Relaxed surfaces of ZrRhCu2 (I4/mmm)

Miller indices refer to the conventional cell with roughly a = 3.8 Å, c = 8.3 Å. A slab's termination, or an adsorbate's site, needn't be the most stable one. Unless it was free, the lattice is the bulk crystal's, which may come from another functional.

A (112) slab (8 Cu, 4 Rh and 4 Zr atoms), relaxed in r2SCAN:
16
Lattice="4.897 0 0 0 5.296 0 0 0 21.6824" pbc="T T F"
Rh 4.89 2.648 7.517
Zr 4.824 0 7.556
Cu 2.383 1.386 7.555
Cu 2.383 3.91 7.555
Rh 3.468 0 9.727
Zr 3.5 2.648 9.665
Cu 1.023 1.308 9.756
Cu 1.023 3.988 9.756
Cu 4.475 1.34 11.926
Cu 4.475 3.956 11.926
Zr 1.998 0 12.017
Rh 2.03 2.648 11.955
Cu 3.115 1.262 14.127
Zr 0.674 2.648 14.126
Cu 3.115 4.034 14.127
Rh 0.608 0 14.166

A (112) slab with H added as an adsorbate (16 Cu, 1 H, 8 Rh and 8 Zr atoms), relaxed in r2SCAN with the first 16 atoms held:
33
Lattice="4.897 5.296 0 -4.897 5.296 0 0 0 21.6824" pbc="T T F"
Rh -0.007 2.648 6.267
Cu -2.514 3.91 6.305
Cu 2.383 3.91 6.305
Zr -0.073 5.296 6.306
Zr 4.824 5.296 6.306
Cu -2.514 6.682 6.305
Cu 2.383 6.682 6.305
Rh -0.007 7.944 6.267
Zr -1.397 2.648 8.415
Zr -1.397 7.944 8.415
Cu 1.023 1.308 8.506
Cu 1.023 3.988 8.506
Rh -1.429 5.296 8.477
Rh 3.468 5.296 8.477
Cu 1.023 6.604 8.506
Cu 1.023 9.284 8.506
Cu -0.429 1.348 10.693
Rh 2.035 2.648 10.712
Cu -0.429 3.948 10.693
Cu -0.427 6.635 10.669
Rh 2.007 7.944 10.697
Cu -0.427 9.253 10.669
Zr -2.895 5.292 10.768
Zr 2.002 5.3 10.768
Zr 0.657 2.648 12.91
Cu -1.792 3.999 12.907
Cu 3.109 4.05 12.88
Rh -4.297 5.278 12.886
Rh 0.6 5.314 12.886
Cu -1.788 6.542 12.88
Cu 3.105 6.593 12.907
Zr 0.659 7.944 12.884
H -1.296 2.648 13.873

A (112) slab with H added as an adsorbate (16 Cu, 1 H, 8 Rh and 8 Zr atoms), relaxed in r2SCAN with the first 16 atoms held:
33
Lattice="4.897 5.296 0 -4.897 5.296 0 0 0 21.6824" pbc="T T F"
Rh -0.007 2.648 6.267
Cu -2.514 3.91 6.305
Cu 2.383 3.91 6.305
Zr -0.073 5.296 6.306
Zr 4.824 5.296 6.306
Cu -2.514 6.682 6.305
Cu 2.383 6.682 6.305
Rh -0.007 7.944 6.267
Zr -1.397 2.648 8.415
Zr -1.397 7.944 8.415
Cu 1.023 1.308 8.506
Cu 1.023 3.988 8.506
Rh -1.429 5.296 8.477
Rh 3.468 5.296 8.477
Cu 1.023 6.604 8.506
Cu 1.023 9.284 8.506
Cu -0.413 1.355 10.678
Rh 2.034 2.646 10.706
Cu -0.41 3.965 10.659
Cu -0.427 6.636 10.696
Rh 2.029 7.95 10.713
Cu -0.411 9.25 10.681
Zr -2.893 5.298 10.754
Zr 2.017 5.306 10.767
Cu -1.728 3.98 12.85
Zr 0.699 2.695 12.882
Cu 3.14 4.032 12.869
Rh -4.285 5.278 12.914
Rh 0.62 5.306 12.921
Cu -1.758 6.572 12.918
Cu 3.127 6.581 12.883
Zr 0.684 7.945 12.897
H -3.185 6.181 13.905
